Relaxed surfaces of PtGe2SnAs4 (I-42m)

Miller indices refer to the conventional cell with roughly a = 5.7 Å, c = 11.5 Å. A slab's termination, or an adsorbate's site, needn't be the most stable one. Unless it was free, the lattice is the bulk crystal's, which may come from another functional.

A (112) slab (12 As, 6 Ge, 3 Pt and 3 Sn atoms), relaxed in RPBE with the first 8 atoms held:
24
Lattice="7.3696 0 0 0 8.3708 0 0 0 22.1737" pbc="T T F"
Sn 4.993 0 10.585
Ge 1.308 2.093 10.585
Pt 4.993 4.185 10.585
Ge 1.308 6.278 10.585
As 2.656 4.185 11.308
As 6.237 2.263 11.444
As 6.237 6.108 11.444
As 2.462 0 11.589
Ge 3.569 2.127 6.939
Sn 7.235 4.185 6.946
Ge 3.569 6.244 6.939
Pt 7.202 0 7.847
As 4.769 0 7.894
As 1.219 1.961 8.075
As 4.717 4.185 8.113
As 1.219 6.41 8.075
Pt 2.562 0 13.995
Ge 6.276 2.087 13.997
Ge 6.276 6.284 13.997
Sn 2.643 4.185 14.055
As 0.247 0 14.759
As 3.899 1.895 14.876
As 3.899 6.476 14.876
As 0.041 4.185 15.004

A (112) slab with H added as an adsorbate (12 As, 6 Ge, 1 H, 3 Pt and 3 Sn atoms), relaxed in RPBE with the first 16 atoms held:
25
Lattice="7.3696 0 0 0 8.3708 0 0 0 22.1737" pbc="T T F"
As 0.041 4.185 5.919
As 3.899 1.895 6.047
As 3.899 6.476 6.047
As 0.247 0 6.165
Pt 2.562 0 6.928
Ge 6.276 2.087 6.927
Sn 2.643 4.185 6.868
Ge 6.276 6.284 6.927
As 2.462 0 9.335
As 6.237 2.263 9.48
As 6.237 6.108 9.48
As 2.656 4.185 9.616
Sn 4.993 0 10.339
Ge 1.308 2.093 10.339
Pt 4.993 4.185 10.339
Ge 1.308 6.278 10.339
As 1.144 1.936 12.846
As 4.843 4.209 12.804
As 1.312 6.323 12.855
As 4.877 8.305 13.028
Pt 7.29 8.259 13.171
Ge 3.592 2.084 13.557
Ge 3.603 6.2 14.007
Sn 7.325 4.186 14.074
H 3.533 2.092 15.131

A (112) slab with H added as an adsorbate (12 As, 6 Ge, 1 H, 3 Pt and 3 Sn atoms), relaxed in RPBE with the first 16 atoms held:
25
Lattice="7.3696 0 0 0 8.3708 0 0 0 22.1737" pbc="T T F"
Ge 3.569 2.127 5.689
Sn 7.235 4.185 5.696
Ge 3.569 6.244 5.689
As 4.769 0 6.644
Pt 7.202 0 6.597
As 1.219 1.961 6.825
As 1.219 6.41 6.825
As 4.717 4.185 6.863
Sn 4.993 0 9.335
Ge 1.308 2.093 9.335
Pt 4.993 4.185 9.335
Ge 1.308 6.278 9.335
As 2.656 4.185 10.058
As 6.237 2.263 10.194
As 6.237 6.108 10.194
As 2.462 0 10.339
Ge 6.103 2.168 12.739
Ge 6.104 6.2 12.739
Sn 2.5 4.184 12.79
Pt 2.548 8.368 12.787
As 0.103 8.37 13.301
As 3.755 1.938 13.642
As 3.756 6.43 13.644
As 7.297 4.184 13.785
H 7.245 8.369 14.823

A (112) slab with H added as an adsorbate (12 As, 6 Ge, 1 H, 3 Pt and 3 Sn atoms), relaxed in RPBE with the first 16 atoms held:
25
Lattice="7.3696 0 0 0 8.3708 0 0 0 22.1737" pbc="T T F"
As 0.041 4.185 5.919
As 3.899 1.895 6.047
As 3.899 6.476 6.047
As 0.247 0 6.165
Pt 2.562 0 6.928
Ge 6.276 2.087 6.927
Sn 2.643 4.185 6.868
Ge 6.276 6.284 6.927
As 2.462 0 9.335
As 6.237 2.263 9.48
As 6.237 6.108 9.48
As 2.656 4.185 9.616
Sn 4.993 0 10.339
Ge 1.308 2.093 10.339
Pt 4.993 4.185 10.339
Ge 1.308 6.278 10.339
As 4.75 4.095 12.802
As 1.151 6.5 12.812
As 1.36 2.096 12.863
As 4.764 8.202 13.031
Pt 7.182 0.246 13.265
H 6.42 1.504 13.851
Sn 7.318 4.263 13.93
Ge 3.485 6.131 13.926
Ge 3.655 2.011 13.975

A (112) slab (12 As, 6 Ge, 3 Pt and 3 Sn atoms), relaxed in RPBE with the first 16 atoms held:
24
Lattice="7.3696 0 0 0 8.3708 0 0 0 22.1737" pbc="T T F"
As 0.041 4.185 5.919
As 3.899 1.895 6.047
As 3.899 6.476 6.047
As 0.247 0 6.165
Pt 2.562 0 6.928
Ge 6.276 2.087 6.927
Sn 2.643 4.185 6.868
Ge 6.276 6.284 6.927
As 2.462 0 9.335
As 6.237 2.263 9.48
As 6.237 6.108 9.48
As 2.656 4.185 9.616
Sn 4.993 0 10.339
Ge 1.308 2.093 10.339
Pt 4.993 4.185 10.339
Ge 1.308 6.278 10.339
As 1.224 1.963 12.848
As 4.725 4.201 12.809
As 1.231 6.413 12.849
As 4.781 0.009 13.029
Pt 7.213 0.001 13.088
Ge 3.578 2.135 13.981
Sn 7.248 4.19 13.972
Ge 3.583 6.254 13.985

A (102) slab (24 As, 12 Ge, 6 Pt and 6 Sn atoms), relaxed in r2SCAN+rVV10 with the first 16 atoms held:
48
Lattice="5.746 0 0 0 16.4969 0 0 0 24.7502" pbc="T T F"
As 4.202 0.252 11.262
Pt 2.873 2.244 11.345
Ge 2.873 6.369 11.345
Sn 2.873 10.493 11.345
As 4.417 12.635 11.273
Ge 2.873 14.617 11.345
As 4.202 4.237 11.427
As 4.417 8.351 11.416
As 1.544 2.385 13.334
As 1.329 6.499 13.324
Sn 0 0.243 13.406
Ge 0 4.367 13.406
Pt 0 8.491 13.406
Ge 0 12.616 13.406
As 1.329 10.484 13.488
As 1.544 14.598 13.478
As 4.442 12.407 6.462
As 3.893 3.999 7.188
As 4.609 8.502 7.292
As 4.282 0.291 7.438
Pt 3.668 6.335 7.82
Sn 3.467 14.292 7.934
Ge 3.675 10.713 7.997
Ge 3.189 2.188 8.73
Pt 5.264 12.491 8.986
Sn 5.515 4.698 9.107
As 1.732 6.538 9.174
As 1.367 10.726 9.188
Ge 0.025 0.062 9.339
Ge 0.176 8.502 9.307
As 1.246 14.327 9.399
As 0.997 2.267 9.668
As 3.87 8.469 15.083
Ge 3.049 2.234 15.444
Ge 2.898 10.674 15.411
As 4.119 12.905 15.351
As 4.24 0.01 15.562
As 4.605 4.197 15.576
Sn 2.642 6.038 15.643
Pt 2.391 14.742 15.764
Ge 0.316 8.548 16.02
Ge 0.802 0.023 16.753
Sn 0.594 12.941 16.816
Pt 0.795 4.401 16.93
As 1.409 10.445 17.312
As 1.736 2.234 17.458
As 1.021 6.737 17.562
As 1.569 14.825 18.289

A (112) slab (16 As, 8 Ge, 4 Pt and 4 Sn atoms), relaxed in r2SCAN+rVV10 with the first 16 atoms held:
32
Lattice="7.1783 0 0 0 8.126 0 0 0 25.287" pbc="T T F"
Sn 4.879 0 10.49
Ge 1.289 2.032 10.49
Pt 4.879 4.063 10.49
Ge 1.289 6.095 10.49
As 2.589 4.063 11.198
As 6.104 2.183 11.331
As 6.104 5.943 11.331
As 2.417 0 11.448
Pt 2.579 0 13.839
Ge 6.168 2.032 13.839
Sn 2.579 4.063 13.839
Ge 6.168 6.095 13.839
As 0.289 0 14.547
As 3.805 1.88 14.681
As 3.805 6.246 14.681
As 0.118 4.063 14.797
Ge 3.353 2.078 6.917
Sn 6.933 4.063 6.902
Ge 3.353 6.048 6.917
As 4.501 0 7.858
Pt 6.888 0 7.921
As 1.075 1.944 8.052
As 4.474 4.063 8.088
As 1.075 6.182 8.052
Sn 0.257 0 17.208
Ge 3.83 2.055 17.173
Pt 0.187 4.063 17.162
Ge 3.83 6.071 17.173
As 1.512 2.212 18.016
As 5.093 4.063 17.989
As 1.512 5.914 18.016
As 4.911 0 18.173

A (103) slab (32 As, 16 Ge, 8 Pt and 8 Sn atoms), relaxed in r2SCAN+rVV10 with the first 22 atoms held:
64
Lattice="10.8425 0 0 3.045 11.0811 0 0 0 27.2895" pbc="T T F"
As 5.762 2.997 11.545
As 7.285 8.538 11.545
Pt 7.982 3.765 12.019
Pt 9.505 9.306 12.019
As 9.498 1.97 12.492
As 11.021 7.511 12.492
Ge 1.039 2.694 12.832
Ge 2.561 8.235 12.832
As 2.49 0.694 13.293
As 4.012 6.235 13.293
Sn 4.937 1.623 13.645
Sn 6.46 7.163 13.645
As 8.089 5.114 13.997
As 9.612 10.655 13.997
Ge 8.836 0.551 14.458
Ge 10.359 6.092 14.458
As 1.195 4.252 14.798
As 2.717 9.793 14.798
Pt 3.415 5.021 15.271
Pt 4.937 10.561 15.271
As 4.931 3.226 15.744
As 6.453 8.766 15.744
As 8.131 8.201 7.848
Sn 5.561 9.283 7.807
As 9.749 2.147 8.097
As 6.045 3.606 8.097
As 11.966 7.638 8.489
Pt 3.592 7.885 9.028
Pt 1.046 1.926 9.143
As 3.029 0.542 9.204
As 4.964 5.846 9.159
Ge 8.158 3.484 9.386
Ge 9.961 8.885 9.446
Ge 5.349 1.64 9.516
Ge 7.132 6.966 9.647
Sn 9.787 0.573 10.215
As 7.114 0.022 10.319
Sn 11.452 5.949 10.352
As 8.85 5.481 10.467
As 1.882 3.644 10.646
As 3.39 9.422 10.79
Ge 4.087 4.793 11.247
Ge 5.633 10.372 11.269
Ge 8.784 9.519 16.028
Ge 7.292 3.937 16.071
As 10.195 7.52 16.503
As 8.694 1.88 16.586
As 3.544 6.932 16.849
As 2.256 1.367 16.971
Sn 11.044 3.069 16.977
Sn 12.472 8.823 17.061
Ge 5.819 7.267 17.638
Ge 4.522 1.91 17.788
Ge 2.868 4.898 17.866
Ge 4.592 10.359 17.879
Pt 8.312 0.025 18.059
As 8.974 10.842 18.085
As 7.132 5.241 18.186
Pt 9.4 6.192 18.274
As 11.378 4.753 18.89
As 13.321 10.247 19.103
As 4.698 3.902 19.217
As 5.789 8.837 19.447
Sn 8.518 8.441 19.49

A (111) slab (24 As, 12 Ge, 6 Pt and 6 Sn atoms), relaxed in r2SCAN+rVV10 with the first 19 atoms held:
48
Lattice="8.126 0 0 -4.063 12.5136 0 0 0 25.4695" pbc="T T F"
As 0 3.482 10.644
Pt 0 11.194 10.983
Sn 4.063 11.194 10.983
As 2.183 0.087 11.466
As 5.943 0.087 11.466
Ge -2.032 7.736 11.944
Ge 2.032 7.736 11.944
As 0 9.178 12.278
As 4.063 9.079 12.565
Pt 0 4.278 12.904
Sn 4.063 4.278 12.904
As 1.88 5.684 13.387
As 6.246 5.684 13.387
Ge 2.032 0.82 13.865
Ge 6.095 0.82 13.865
As 0 2.262 14.199
As 4.063 2.163 14.487
Sn 0 9.875 14.826
Pt 4.063 9.875 14.826
As 1.703 0.939 7.717
As 6.061 1.405 7.725
Ge -1.725 8.725 7.796
Ge 2.364 8.686 7.839
Pt 3.739 12.299 8.19
Sn -0.01 12.304 8.441
As 4.406 10.036 8.613
Sn 0.072 5.424 8.732
As 0.317 9.786 8.864
As 2.266 6.863 9.637
As -1.999 7.009 9.604
Pt 4.274 5.582 9.745
Ge 1.841 1.98 9.946
Ge 6.119 2.112 10.026
As 3.932 3.347 10.415
As -2.179 11.34 15.257
As 2.143 11.38 15.366
Ge -2.054 6.421 15.749
Ge 2.103 6.329 15.778
As 4.048 7.876 16.143
As 0.03 7.688 16.445
Sn 0.116 3.099 16.734
Pt 4.258 2.65 16.789
As 5.978 4.374 17.099
Ge 5.683 0.551 17.235
As 2.378 4.31 17.213
Ge -2.464 11.721 17.762
As -0.213 0.96 18.25
As 3.537 0.823 18.282

A (110) slab (24 As, 12 Ge, 6 Pt and 6 Sn atoms), relaxed in r2SCAN+rVV10:
48
Lattice="8.126 0 0 0 11.8357 0 0 0 26.469" pbc="T T F"
As 1.762 10.203 7.463
As 6.364 10.203 7.463
Sn 4.063 11.343 8.342
Pt 0 11.607 8.344
Ge 2.05 3.378 8.875
Ge 6.076 3.378 8.875
As 4.063 7.383 9.003
As 4.063 1.893 9.35
As 0 1.985 9.311
As 0 7.177 9.396
Ge 1.95 8.735 9.406
Ge 6.176 8.735 9.406
Pt 4.063 0.015 10.988
Sn 0 11.662 11.04
As 1.914 4.467 11.154
As 6.212 4.467 11.154
Sn 4.063 6.001 11.221
Pt 0 5.904 11.438
As 2.24 10.261 11.363
As 5.886 10.261 11.363
As 4.063 1.441 12.974
Ge 2.049 2.956 13.083
Ge 6.077 2.956 13.083
As 0 1.497 13.225
As 0 7.415 13.244
Ge 2.049 8.873 13.386
Ge 6.077 8.873 13.386
As 4.063 7.359 13.495
Pt 0 11.822 15.031
As 2.24 4.343 15.106
As 5.886 4.343 15.106
Sn 4.063 0.083 15.248
As 1.914 10.385 15.315
As 6.212 10.385 15.315
Sn 0 5.744 15.429
Pt 4.063 5.933 15.481
As 0 1.259 17.073
Ge 1.95 2.817 17.063
Ge 6.176 2.817 17.063
As 4.063 7.811 17.119
As 0 7.903 17.158
As 4.063 1.465 17.466
Ge 2.05 9.296 17.594
Ge 6.076 9.296 17.594
Sn 4.063 5.425 18.127
Pt 0 5.689 18.125
As 1.762 4.285 19.006
As 6.364 4.285 19.006

A (114) slab (60 As, 30 Ge, 15 Pt and 15 Sn atoms), relaxed in r2SCAN+rVV10 with the first 36 atoms held:
120
Lattice="10.8425 0 0 1.7074 22.6017 0 0 0 26.2452" pbc="T T F"
Ge 7.129 0.69 11.924
As 3.223 3.658 11.93
Ge 5.606 4.457 11.924
As 1.814 7.143 11.93
Ge 4.084 8.224 11.924
As 11.021 11.192 11.93
Ge 2.561 11.991 11.924
As 9.612 14.677 11.93
Ge 11.881 15.758 11.924
As 7.976 18.725 11.93
Ge 10.359 19.525 11.924
As 6.567 22.211 11.93
As 5.762 6.711 13.024
As 2.717 14.245 13.024
As 10.515 21.779 13.024
Pt 0.185 0.075 13.12
Sn 9.505 3.842 13.12
Pt 7.982 7.609 13.12
Sn 6.46 11.376 13.12
Pt 4.937 15.143 13.12
Sn 3.415 18.909 13.12
As 7.057 2.852 13.203
As 4.012 10.386 13.203
As 11.81 17.92 13.203
As 0.292 2.145 14.321
Ge 2.561 3.226 14.316
As 9.498 6.194 14.321
Ge 1.039 6.993 14.316
As 8.089 9.679 14.321
Ge 10.359 10.76 14.316
As 6.453 13.728 14.321
Ge 8.836 14.527 14.316
As 5.044 17.213 14.321
Ge 7.314 18.294 14.316
As 3.408 21.262 14.321
Ge 5.791 22.061 14.316
As 10.764 3.055 7.389
As 9.852 5.356 7.418
Sn 5.531 6.759 7.984
As 8.812 15.825 8.041
As 3.065 5.59 8.072
As 0.894 8.939 8.104
As 9.498 13.473 8.145
As 3.715 1.562 8.156
Ge 2.145 3.442 8.448
Ge 0.931 6.527 8.461
As 7.877 18.722 8.52
Pt 5.707 2.593 8.977
Pt 2.823 9.927 9.104
Sn 1.07 13.713 9.112
Pt 10.189 17.622 9.059
Sn 8.884 21.128 9.066
Ge 7.222 9.674 9.282
Ge 4.015 17.155 9.259
Ge 2.682 20.811 9.29
Ge 5.665 13.398 9.394
As 7.58 1.251 9.512
Ge 10.07 2.025 9.583
As 6.451 4.756 9.627
As 3.352 12.2 9.631
As 1.451 16.382 9.593
Ge 8.767 5.661 9.673
As 4.867 8.775 9.679
As 11.157 19.803 9.674
Pt 1.85 5.117 10.388
Pt 9.775 12.712 10.505
Sn 8.009 16.377 10.522
Pt 6.817 20.219 10.483
Sn 11.099 8.903 10.626
As 4.351 19.343 10.609
Sn 3.24 1.283 10.69
As 7.36 11.838 10.667
As 0.721 0.312 10.785
As 10.436 4.201 10.786
As 8.563 7.956 10.795
As 5.376 15.556 10.767
As 4.152 1.675 15.427
As 1.047 9.173 15.406
Pt 6.456 2.339 15.543
Sn 5.037 6.346 15.524
Pt 3.229 10.175 15.527
As 10.395 13.011 15.513
Sn 1.862 14.343 15.518
As 9.076 16.707 15.465
Pt 11.409 17.496 15.546
As 2.541 5.407 15.629
As 7.278 20.5 15.622
Sn 9.864 21.329 15.554
As 3.639 12.521 16.261
As 5.089 8.822 16.41
As 8.356 1.146 16.591
As 6.68 4.609 16.554
Ge 8.924 5.69 16.687
Ge 7.415 9.64 16.736
Ge 5.955 13.296 16.74
Ge 4.379 17.082 16.721
As 11.457 19.597 16.732
Ge 2.761 20.767 16.664
Ge 10.584 2.168 16.751
As 2.04 16.363 17.125
Pt 9.27 12.63 17.558
Sn 8.466 15.206 17.706
Pt 6.208 20.89 17.657
Pt 1.899 5.093 17.849
Ge 2.435 11.185 17.815
As 4.422 19.343 17.82
Sn 3.34 1.057 17.933
Sn 10.9 8.818 17.909
As 0.819 0.304 18.031
Ge 6.515 1.842 18.017
As 8.494 7.773 18.025
As 5.768 15.399 18.008
As 10.444 4.278 18.067
As 7.158 11.665 18.193
Ge 3.553 9.045 18.285
As 3.595 3.641 18.683
As 10.982 11.329 18.714
As 1.957 7.306 18.897
Ge 6.032 4.132 18.978
As 7.161 22.519 19.087
